Relaxed point defects in ScMnCo (Imma)

Each is one defect in a periodic cell, named by the atoms that it adds and removes. Nearby atoms may have rearranged, and its site needn't be the most stable one. Unless it was free, the lattice is the bulk crystal's, which may come from another functional.

One Sc vacancy (Co16Mn16Sc15, net moment 63.1 μB), relaxed in r2SCAN:
47
Lattice="9.9524 0 0 -4.9762 5.283 -6.862 4.9762 5.283 6.862" pbc="T T T"
Sc 0 6.604 -4.259
Mn 2.501 2.643 -3.411
Mn 7.451 2.643 -3.411
Mn -2.472 5.255 -3.424
Mn 2.472 5.255 -3.424
Sc 4.976 4.129 -2.711
Sc 0 3.96 -2.628
Co 1.269 1.321 -1.673
Co 3.739 1.321 -1.7
Co 6.214 1.321 -1.7
Co 8.683 1.321 -1.673
Co 1.274 6.604 -1.738
Co 3.749 6.604 -1.655
Co 6.204 6.604 -1.655
Co 8.678 6.604 -1.738
Sc 2.498 3.949 -0.816
Sc 7.455 3.949 -0.816
Sc 2.498 9.258 -0.816
Sc 7.455 9.258 -0.816
Mn 0 5.295 -0.058
Mn 0 7.912 -0.058
Mn 4.976 2.643 -0.001
Mn 0 2.694 -0.039
Mn 4.976 5.275 0.03
Mn 4.976 7.933 0.03
Mn 0 10.514 -0.039
Mn 4.976 10.564 -0.001
Sc 2.49 6.604 0.809
Sc 7.463 6.604 0.809
Sc 2.384 1.321 0.859
Sc 7.568 1.321 0.859
Co 1.241 4.045 1.677
Co 3.715 3.966 1.717
Co 6.237 3.966 1.717
Co 8.712 4.045 1.677
Co 1.241 9.163 1.677
Co 3.715 9.241 1.717
Co 6.237 9.241 1.717
Co 8.712 9.163 1.677
Sc 9.952 6.604 2.642
Sc 4.976 6.604 2.66
Mn 2.504 2.669 3.438
Mn 7.449 2.669 3.438
Mn 7.478 5.282 3.451
Mn 12.427 5.282 3.451
Sc 9.952 3.796 4.151
Sc 4.976 3.965 4.234

One Mn vacancy (Co16Mn15Sc16, net moment 57.8 μB), relaxed in r2SCAN:
47
Lattice="9.9524 0 0 -4.9762 5.283 -6.862 4.9762 5.283 6.862" pbc="T T T"
Co -1.266 3.979 -5.157
Co 1.266 3.979 -5.157
Co 3.744 4.005 -5.128
Co 6.208 4.005 -5.128
Sc 0 6.609 -4.251
Sc 4.976 6.597 -4.225
Mn -2.488 2.642 -3.431
Mn 2.488 2.642 -3.431
Mn 2.491 5.298 -3.424
Mn 7.461 5.298 -3.424
Sc 0 3.98 -2.633
Sc 4.976 3.961 -2.633
Co -1.238 6.63 -1.709
Co 1.238 6.63 -1.709
Co 3.738 6.614 -1.708
Co 6.214 6.614 -1.708
Sc 2.489 3.962 -0.81
Sc 7.464 3.962 -0.81
Sc 2.476 9.246 -0.804
Sc 7.476 9.246 -0.804
Mn 4.976 0 0
Mn 4.976 2.632 -0.014
Mn 0 2.661 -0.03
Mn 0 5.283 0
Mn 4.976 5.283 0
Mn 4.976 7.934 0.014
Mn 9.952 7.905 0.03
Sc 2.476 1.32 0.804
Sc 7.476 1.32 0.804
Sc 2.489 6.604 0.81
Sc 7.464 6.604 0.81
Co 8.714 3.936 1.709
Co 11.19 3.936 1.709
Co 3.738 3.952 1.708
Co 6.214 3.952 1.708
Sc 4.976 6.605 2.633
Sc 9.952 6.586 2.633
Mn 2.488 2.642 3.431
Mn 7.464 2.642 3.431
Mn 2.491 5.268 3.424
Mn 7.461 5.268 3.424
Sc 4.976 3.969 4.225
Sc 9.952 3.957 4.251
Co 3.744 6.561 5.128
Co 6.208 6.561 5.128
Co 8.686 6.587 5.157
Co 11.219 6.587 5.157

One Co vacancy (Co15Mn16Sc16, net moment 59.9 μB), relaxed in r2SCAN:
47
Lattice="9.9524 0 0 -4.9762 5.283 -6.862 4.9762 5.283 6.862" pbc="T T T"
Mn -4.96 5.294 -6.84
Co -1.244 3.962 -5.147
Co 3.732 3.962 -5.147
Co 6.212 3.971 -5.121
Sc 0.008 6.604 -4.268
Sc 4.972 6.604 -4.186
Mn 7.462 2.642 -3.423
Mn -2.447 5.264 -3.414
Mn 2.5 5.268 -3.447
Sc 0.006 3.942 -2.628
Sc 4.947 3.89 -2.628
Co -1.107 6.604 -1.753
Co -1.237 1.321 -1.709
Co 1.244 1.321 -1.716
Co 6.22 1.321 -1.716
Co 1.244 6.604 -1.716
Co 3.595 6.604 -1.678
Sc 2.482 3.942 -0.803
Sc 7.494 3.89 -0.803
Sc 2.482 9.265 -0.803
Sc 7.494 9.318 -0.803
Mn 0.016 2.631 0.022
Mn 4.979 2.642 -0.008
Mn 4.935 5.264 -0.017
Mn 9.941 5.268 0.016
Mn 4.935 7.944 -0.017
Mn 9.941 7.94 0.016
Sc 2.474 1.321 0.837
Sc 7.48 1.321 0.829
Sc 2.48 6.604 0.837
Sc 7.469 6.604 0.755
Co 3.732 3.962 1.716
Co 6.229 3.971 1.69
Co 8.708 3.962 1.716
Co 11.188 3.954 1.741
Co 6.229 9.237 1.69
Sc 4.99 6.604 2.594
Sc 9.937 6.604 2.602
Mn 2.53 2.661 3.448
Mn 7.476 2.657 3.415
Mn 7.448 5.294 3.409
Mn 12.438 5.283 3.439
Mn 7.448 7.914 3.409
Sc 4.982 3.982 4.234
Sc 9.923 4.035 4.234
Co 8.701 6.604 5.14
Mn 9.955 5.283 6.854
